Relaxed structures: Fm-3m PbS(100) on P-4m2 AlInAs2(100) [zincblende (110)]

4 cells of PbS(100) on 3 of AlInAs2(100), with [001] along [001]; the film is strained by +4.5% and −0.8% in the plane and −0.4% along its normal. The learned potential PET-MAD placed the film on the substrate, for up to three pairs of terminations. DFT then relaxed up to 6 Å on each side of the interface, with the rest of the substrate held and the rest of the film rigid, and the same atoms of each slab alone.

The interface (18 Al, 36 As, 18 In, 32 Pb and 32 S atoms), relaxed in r2SCAN+rVV10:
136
Lattice="0 5.8982 0 -12.4194 0 0 0 0 60.48" pbc="T T F"
As -10.351 4.077 6.807
As -6.212 4.077 6.807
As -2.072 4.077 6.807
In -8.281 5.458 7.461
In -4.142 5.458 7.461
In -0.002 5.458 7.461
Al -10.348 2.947 8.989
Al -6.208 2.947 8.989
Al -2.068 2.947 8.989
As -8.278 1.599 9.053
As -4.139 1.599 9.053
As 0.001 1.599 9.053
As -10.346 4.267 11.11
As -6.206 4.267 11.11
As -2.066 4.267 11.11
In -12.415 5.884 11.149
In -8.275 5.884 11.149
In -4.136 5.884 11.149
As -8.28 1.601 13.194
As -4.14 1.601 13.194
As 0 1.601 13.194
Al -10.35 2.949 13.194
Al -6.21 2.949 13.194
Al -2.07 2.949 13.194
In -8.28 0 15.264
In -4.14 0 15.264
In 0 0 15.264
As -10.35 4.297 15.264
As -6.21 4.297 15.264
As -2.07 4.297 15.264
As -8.28 1.601 17.334
As -4.14 1.601 17.334
As 0 1.601 17.334
Al -10.35 2.949 17.334
Al -6.21 2.949 17.334
Al -2.07 2.949 17.334
In -8.28 0 19.404
In -4.14 0 19.404
In 0 0 19.404
As -10.35 4.297 19.404
As -6.21 4.297 19.404
As -2.07 4.297 19.404
As -8.28 1.601 21.474
As -4.14 1.601 21.474
As 0 1.601 21.474
Al -10.35 2.949 21.474
Al -6.21 2.949 21.474
Al -2.07 2.949 21.474
In -8.28 0 23.544
In -4.14 0 23.544
In 0 0 23.544
As -10.35 4.297 23.544
As -6.21 4.297 23.544
As -2.07 4.297 23.544
As -12.417 1.588 25.621
As -8.286 1.599 25.624
Al -10.349 2.944 25.611
Al -6.204 2.943 25.594
Al -2.083 2.922 25.582
As -4.142 1.579 25.656
As -2.081 4.256 27.631
As -6.196 4.417 27.561
In -0.015 5.82 27.65
In -8.315 0.017 27.72
As -10.342 4.256 27.708
In -4.082 0.024 27.793
Al -6.186 3.045 29.536
As -0.083 1.448 29.735
Al -10.465 2.815 29.72
Al -2.091 2.957 29.71
As -8.234 1.664 29.758
As -4.194 1.633 29.901
S -2.175 4.315 31.523
S -6.208 4.085 31.602
S -11.041 3.743 31.719
Pb -6.892 0.855 32.081
Pb -12.297 0.213 32.262
Pb -3.965 2.749 32.599
S -9.447 0.66 33.114
Pb -8.905 3.785 33.214
Pb -9.764 0.769 35.867
S -6.907 0.75 36.022
Pb -3.606 0.743 36.025
S -0.819 0.839 36.008
S -9.803 3.716 35.974
Pb -0.716 3.684 36.017
S -3.601 3.781 35.994
Pb -6.809 3.726 36.081
S -9.926 0.78 38.858
Pb -6.821 0.78 38.858
S -3.716 0.78 38.858
Pb -0.612 0.78 38.858
Pb -9.926 3.729 38.858
S -6.821 3.729 38.858
Pb -3.716 3.729 38.858
S -0.612 3.729 38.858
Pb -9.926 0.78 41.82
S -6.821 0.78 41.82
Pb -3.716 0.78 41.82
S -0.612 0.78 41.82
S -9.926 3.729 41.82
Pb -6.821 3.729 41.82
S -3.716 3.729 41.82
Pb -0.612 3.729 41.82
S -9.926 0.78 44.781
Pb -6.821 0.78 44.781
S -3.716 0.78 44.781
Pb -0.612 0.78 44.781
Pb -9.926 3.729 44.781
S -6.821 3.729 44.781
Pb -3.716 3.729 44.781
S -0.612 3.729 44.781
Pb -9.926 0.78 47.743
S -6.821 0.78 47.743
Pb -3.716 0.78 47.743
S -0.612 0.78 47.743
S -9.926 3.729 47.743
Pb -6.821 3.729 47.743
S -3.716 3.729 47.743
Pb -0.612 3.729 47.743
Pb -6.806 0.781 50.837
Pb -0.596 0.781 50.837
Pb -9.911 3.73 50.837
Pb -3.701 3.73 50.837
S -9.906 0.777 50.874
S -3.697 0.777 50.874
S -6.801 3.726 50.874
S -0.592 3.726 50.874
Pb -10.083 0.773 53.64
S -6.67 0.774 53.605
Pb -3.873 0.773 53.64
S -0.46 0.774 53.605
S -9.774 3.723 53.605
Pb -6.978 3.722 53.64
S -3.565 3.723 53.605
Pb -0.768 3.722 53.64

The strained slab of Fm-3m PbS(100) alone (32 Pb and 32 S atoms), relaxed in r2SCAN+rVV10:
64
Lattice="0 5.8982 0 -12.4194 0 0 0 0 34.56" pbc="T T F"
S -9.735 0.763 6.99
Pb -6.948 0.765 6.961
S -3.525 0.762 6.989
Pb -0.739 0.764 6.961
Pb -9.776 3.712 6.962
S -6.99 3.715 6.989
Pb -3.567 3.715 6.963
S -0.781 3.711 6.988
S -6.745 0.763 9.731
S -0.536 0.762 9.731
S -9.983 3.715 9.732
S -3.773 3.714 9.732
Pb -9.947 0.766 9.767
Pb -3.738 0.765 9.765
Pb -6.777 3.713 9.765
Pb -0.567 3.713 9.764
S -9.918 0.767 12.837
Pb -6.813 0.767 12.837
S -3.708 0.767 12.837
Pb -0.604 0.767 12.837
Pb -9.918 3.716 12.837
S -6.813 3.716 12.837
Pb -3.708 3.716 12.837
S -0.604 3.716 12.837
Pb -9.918 0.767 15.799
S -6.813 0.767 15.799
Pb -3.708 0.767 15.799
S -0.604 0.767 15.799
S -9.918 3.716 15.799
Pb -6.813 3.716 15.799
S -3.708 3.716 15.799
Pb -0.604 3.716 15.799
S -9.918 0.767 18.761
Pb -6.813 0.767 18.761
S -3.708 0.767 18.761
Pb -0.604 0.767 18.761
Pb -9.918 3.716 18.761
S -6.813 3.716 18.761
Pb -3.708 3.716 18.761
S -0.604 3.716 18.761
Pb -9.918 0.767 21.723
S -6.813 0.767 21.723
Pb -3.708 0.767 21.723
S -0.604 0.767 21.723
S -9.918 3.716 21.723
Pb -6.813 3.716 21.723
S -3.708 3.716 21.723
Pb -0.604 3.716 21.723
Pb -6.798 0.767 24.816
Pb -0.588 0.767 24.816
Pb -9.903 3.716 24.816
Pb -3.693 3.716 24.816
S -9.898 0.763 24.853
S -3.689 0.763 24.853
S -6.794 3.712 24.853
S -0.584 3.712 24.853
Pb -10.075 0.76 27.619
S -6.662 0.76 27.584
Pb -3.865 0.76 27.619
S -0.452 0.76 27.584
S -9.767 3.709 27.584
Pb -6.97 3.709 27.619
S -3.557 3.709 27.584
Pb -0.76 3.709 27.619

The interface (18 Al, 36 As, 18 In, 32 Pb and 32 S atoms), relaxed in r2SCAN+rVV10:
136
Lattice="0 5.8982 0 -12.4194 0 0 0 0 60.48" pbc="T T F"
As -8.284 1.471 6.84
As -4.144 1.471 6.84
As -0.004 1.471 6.84
Al -10.353 2.555 7.583
Al -6.213 2.555 7.583
Al -2.074 2.555 7.583
In -12.418 0.035 9.071
In -8.278 0.035 9.071
In -4.138 0.035 9.071
As -10.349 4.321 9.25
As -6.209 4.321 9.25
As -2.07 4.321 9.25
As -8.28 1.577 11.237
As -4.14 1.577 11.237
As 0 1.577 11.237
Al -10.35 2.933 11.292
Al -6.21 2.933 11.292
Al -2.07 2.933 11.292
In -8.28 0 13.335
In -4.14 0 13.335
In 0 0 13.335
As -10.35 4.297 13.335
As -6.21 4.297 13.335
As -2.07 4.297 13.335
As -8.28 1.601 15.405
As -4.14 1.601 15.405
As 0 1.601 15.405
Al -10.35 2.949 15.405
Al -6.21 2.949 15.405
Al -2.07 2.949 15.405
In -8.28 0 17.475
In -4.14 0 17.475
In 0 0 17.475
As -10.35 4.297 17.475
As -6.21 4.297 17.475
As -2.07 4.297 17.475
As -8.28 1.601 19.545
As -4.14 1.601 19.545
As 0 1.601 19.545
Al -10.35 2.949 19.545
Al -6.21 2.949 19.545
Al -2.07 2.949 19.545
In -8.28 0 21.615
In -4.14 0 21.615
In 0 0 21.615
As -10.35 4.297 21.615
As -6.21 4.297 21.615
As -2.07 4.297 21.615
As -8.28 1.601 23.685
As -4.14 1.601 23.685
As 0 1.601 23.685
Al -10.35 2.949 23.685
Al -6.21 2.949 23.685
Al -2.07 2.949 23.685
As -6.205 4.298 25.74
As -2.08 4.304 25.733
In -8.287 5.88 25.739
In -4.137 0.022 25.792
In -0.017 0.016 25.766
As -10.365 4.29 25.752
As -8.275 1.59 27.833
As -0.048 1.659 27.847
Al -10.357 2.934 27.828
Al -6.187 2.945 27.807
As -4.132 1.615 27.885
Al -2.124 3.062 27.868
In -8.29 5.505 29.504
In -0.032 5.553 29.482
As -6.177 4.121 29.927
In -4.194 5.805 29.88
As -10.385 4.096 29.981
As -2.133 4.19 30.034
S -4.645 0.58 32.393
Pb -5.214 3.328 32.724
S -11.084 0.395 32.948
Pb -8.341 0.383 32.917
Pb -1.873 0.426 32.952
S -7.978 3.155 33.044
Pb -11.276 3.295 32.986
S -1.636 3.208 33.147
S -8.185 0.272 35.684
Pb -11.122 0.325 35.82
S -2.03 0.292 35.774
S -4.898 3.24 35.821
Pb -8.069 3.255 35.801
Pb -1.921 3.268 35.829
Pb -4.877 0.33 35.91
S -11.043 3.27 35.871
S -11.124 0.303 38.834
Pb -8.019 0.303 38.834
S -4.914 0.303 38.834
Pb -1.809 0.303 38.834
Pb -11.124 3.252 38.834
S -8.019 3.252 38.834
Pb -4.914 3.252 38.834
S -1.809 3.252 38.834
Pb -11.124 0.303 41.796
S -8.019 0.303 41.796
Pb -4.914 0.303 41.796
S -1.809 0.303 41.796
S -11.124 3.252 41.796
Pb -8.019 3.252 41.796
S -4.914 3.252 41.796
Pb -1.809 3.252 41.796
S -11.124 0.303 44.757
Pb -8.019 0.303 44.757
S -4.914 0.303 44.757
Pb -1.809 0.303 44.757
Pb -11.124 3.252 44.757
S -8.019 3.252 44.757
Pb -4.914 3.252 44.757
S -1.809 3.252 44.757
Pb -11.124 0.303 47.719
S -8.019 0.303 47.719
Pb -4.914 0.303 47.719
S -1.809 0.303 47.719
S -11.124 3.252 47.719
Pb -8.019 3.252 47.719
S -4.914 3.252 47.719
Pb -1.809 3.252 47.719
S -11.104 0.3 50.85
Pb -8.004 0.303 50.813
S -4.894 0.3 50.85
Pb -1.794 0.303 50.813
S -7.999 3.249 50.85
S -1.79 3.249 50.85
Pb -11.109 3.253 50.813
Pb -4.899 3.253 50.813
Pb -11.281 0.296 53.616
S -7.867 0.296 53.58
Pb -5.071 0.296 53.616
S -1.658 0.296 53.58
S -10.972 3.245 53.58
Pb -8.176 3.245 53.616
S -4.763 3.245 53.58
Pb -1.966 3.245 53.616
